Relaxed point defects in PaSr2N3 (Fddd)

Each is one defect in a periodic cell, named by the atoms that it adds and removes. Nearby atoms may have rearranged, and its site needn't be the most stable one. Unless it was free, the lattice is the bulk crystal's, which may come from another functional.

One N vacancy (N35Pa12Sr24), relaxed in r2SCAN+rVV10:
71
Lattice="0 10.3327 0 0 -5.1664 -10.88 -10.9747 10.3327 10.88" pbc="T T T"
N -0.528 1.292 -8.16
Sr -0.94 3.858 -8.183
N -1.25 6.458 -8.16
Sr -0.94 -1.275 -8.137
Sr -2.697 1.283 -6.315
Pa -2.741 6.458 -6.337
N -2.908 -1.529 -6.13
N -2.594 4.125 -6.13
N -4.747 1.076 -4.739
N -0.748 1.531 -4.735
N -1.06 6.235 -4.739
N -4.434 6.699 -4.737
Sr -0.911 -1.298 -4.496
Sr -4.569 3.871 -4.498
Pa -0.907 3.88 -4.539
Pa -4.569 9.036 -4.534
Sr -6.399 6.455 -2.778
Sr -2.74 1.295 -2.734
N -6.768 3.875 -2.72
N -2.395 3.875 -2.72
Sr -2.74 6.454 -2.706
N -6.048 9.041 -2.72
N -3.088 9.041 -2.72
Sr -6.399 11.627 -2.662
Pa -8.248 3.856 -0.91
Sr -4.569 3.878 -0.942
Pa -0.907 3.87 -0.901
Pa -4.569 9.046 -0.906
Sr -0.911 9.048 -0.944
Sr -8.241 9.061 -0.95
N -1.06 1.515 -0.701
N -8.089 6.246 -0.708
N -0.748 6.219 -0.705
N -4.747 6.674 -0.701
N -4.434 11.383 -0.703
N -8.365 11.858 -0.706
N -2.594 3.624 0.69
N -6.554 4.155 0.693
N -6.266 8.759 0.71
N -10.207 9.269 0.703
N -2.908 9.279 0.69
N -9.901 13.969 0.685
Pa -6.465 6.459 0.8
Sr -10.085 6.461 0.947
Sr -2.697 6.467 0.875
Pa -10.047 11.618 0.905
Sr -6.404 11.626 0.948
Pa -2.741 11.624 0.897
Sr -4.587 3.86 2.696
N -7.829 6.458 2.72
Sr -8.242 9.027 2.695
Sr -4.587 9.056 2.744
N -8.547 11.624 2.72
N -4.235 11.624 2.72
Sr -8.242 14.222 2.745
Pa -10.047 11.631 4.535
Sr -6.404 11.623 4.492
Sr -10.085 16.788 4.493
Pa -6.465 6.457 4.64
N -6.554 8.76 4.747
N -10.207 13.979 4.737
N -6.266 14.489 4.73
N -9.901 9.279 4.754
N -8.365 11.39 6.146
N -8.089 17.003 6.148
Pa -8.248 9.059 6.35
Sr -8.241 14.188 6.39
Sr -10.066 16.786 8.128
N -9.726 9.041 8.16
Sr -10.066 11.629 8.192
N -10.392 14.208 8.16
